Relaxed crystal structures

Zr32ON40 (C2/m), no spin, relaxed in r2SCAN:
{"group": "C2/m", "cell": {"a": 16.414, "b": 12.909, "c": 10.82, "beta": 123.53}, "sites": [["O", "2a", 0, 0, 0], ["Zr", "4i", 0.9263, 0, 0.772], ["Zr", "8j", 0.9103, 0.2504, 0.737], ["Zr", "4i", 0.41, 0, 0.7362], ["Zr", "8j", 0.9105, 0.1271, 0.2455], ["Zr", "8j", 0.9079, 0.3759, 0.2346], ["Zr", "4i", 0.8152, 0, 0.922], ["Zr", "8j", 0.8078, 0.2501, 0.9155], ["Zr", "4i", 0.3072, 0, 0.9137], ["Zr", "8j", 0.8077, 0.1237, 0.4213], ["Zr", "8j", 0.8071, 0.3762, 0.4144], ["N", "4i", 0.1577, 0, 0.6892], ["N", "8j", 0.1558, 0.2507, 0.6938], ["N", "4i", 0.6568, 0, 0.699], ["N", "8j", 0.1587, 0.1283, 0.1992], ["N", "8j", 0.1547, 0.3749, 0.196], ["N", "4i", 0.0767, 0, 0.8567], ["N", "8j", 0.0638, 0.2483, 0.8727], ["N", "4i", 0.564, 0, 0.8749], ["N", "8j", 0.0634, 0.1233, 0.3686], ["N", "8j", 0.0617, 0.3744, 0.3726], ["N", "4i", 0.2546, 0, 0.505], ["N", "4f", 0.25, 0.25, 0.5], ["N", "8j", 0.2514, 0.1253, 0.0013]]}

Zr32BN40 (Cm), no spin, relaxed in r2SCAN:
{"group": "Cm", "cell": {"a": 16.265, "b": 12.887, "c": 10.764, "beta": 122.31}, "sites": [["B", "2a", 0.9344, 0, 0.0211], ["Zr", "2a", 0.9115, 0, 0.2438], ["Zr", "2a", 0.4071, 0, 0.225], ["Zr", "4b", 0.9067, 0.2504, 0.2278], ["Zr", "4b", 0.9118, 0.1273, 0.7362], ["Zr", "4b", 0.9072, 0.3754, 0.7285], ["Zr", "2a", 0.0919, 0, 0.7708], ["Zr", "2a", 0.5899, 0, 0.7692], ["Zr", "4b", 0.0912, 0.2483, 0.7709], ["Zr", "4b", 0.0996, 0.1236, 0.276], ["Zr", "4b", 0.0904, 0.3733, 0.2648], ["Zr", "2a", 0.8084, 0, 0.4165], ["Zr", "2a", 0.3103, 0, 0.4123], ["Zr", "4b", 0.8101, 0.2478, 0.4142], ["Zr", "4b", 0.7981, 0.131, 0.9085], ["Zr", "4b", 0.8073, 0.3759, 0.912], ["Zr", "2a", 0.1919, 0, 0.5876], ["Zr", "2a", 0.6847, 0, 0.5736], ["Zr", "4b", 0.1907, 0.2491, 0.584], ["Zr", "4b", 0.1944, 0.1265, 0.0866], ["Zr", "4b", 0.1911, 0.3763, 0.0845], ["N", "2a", 0.1592, 0, 0.2004], ["N", "2a", 0.6559, 0, 0.1977], ["N", "4b", 0.1575, 0.25, 0.1989], ["N", "4b", 0.1538, 0.1253, 0.6965], ["N", "4b", 0.1561, 0.3766, 0.6954], ["N", "2a", 0.874, 0, 0.8542], ["N", "2a", 0.3441, 0, 0.8011], ["N", "4b", 0.8417, 0.2504, 0.7998], ["N", "4b", 0.8467, 0.1246, 0.3043], ["N", "4b", 0.8493, 0.3726, 0.3042], ["N", "2a", 0.0628, 0, 0.3785], ["N", "2a", 0.5606, 0, 0.3755], ["N", "4b", 0.0596, 0.2478, 0.3705], ["N", "4b", 0.0615, 0.1245, 0.879], ["N", "4b", 0.0605, 0.375, 0.8765], ["N", "2a", 0.9373, 0, 0.6278], ["N", "2a", 0.439, 0, 0.6243], ["N", "4b", 0.9389, 0.2491, 0.6252], ["N", "4b", 0.9455, 0.1002, 0.1], ["N", "4b", 0.939, 0.3733, 0.1203], ["N", "2a", 0.2506, 0, -0.0002], ["N", "2a", 0.7462, 0, -0.0035], ["N", "4b", 0.2498, 0.2492, 0.0002], ["N", "4b", 0.2504, 0.1252, 0.4992], ["N", "4b", 0.2489, 0.3759, 0.5017]]}

Zr4N5 (C2/m), relaxed in OFR2:
{"group": "C2/m", "cell": {"a": 10.746, "b": 3.215, "c": 8.092, "beta": 122.44}, "sites": [["Zr", "4i", 0.2305, 0, 0.3163], ["Zr", "4i", 0.4146, 0, 0.1162], ["N", "2a", 0, 0, 0], ["N", "4i", 0.1977, 0, 0.811], ["N", "4i", 0.3766, 0, 0.6224]]}
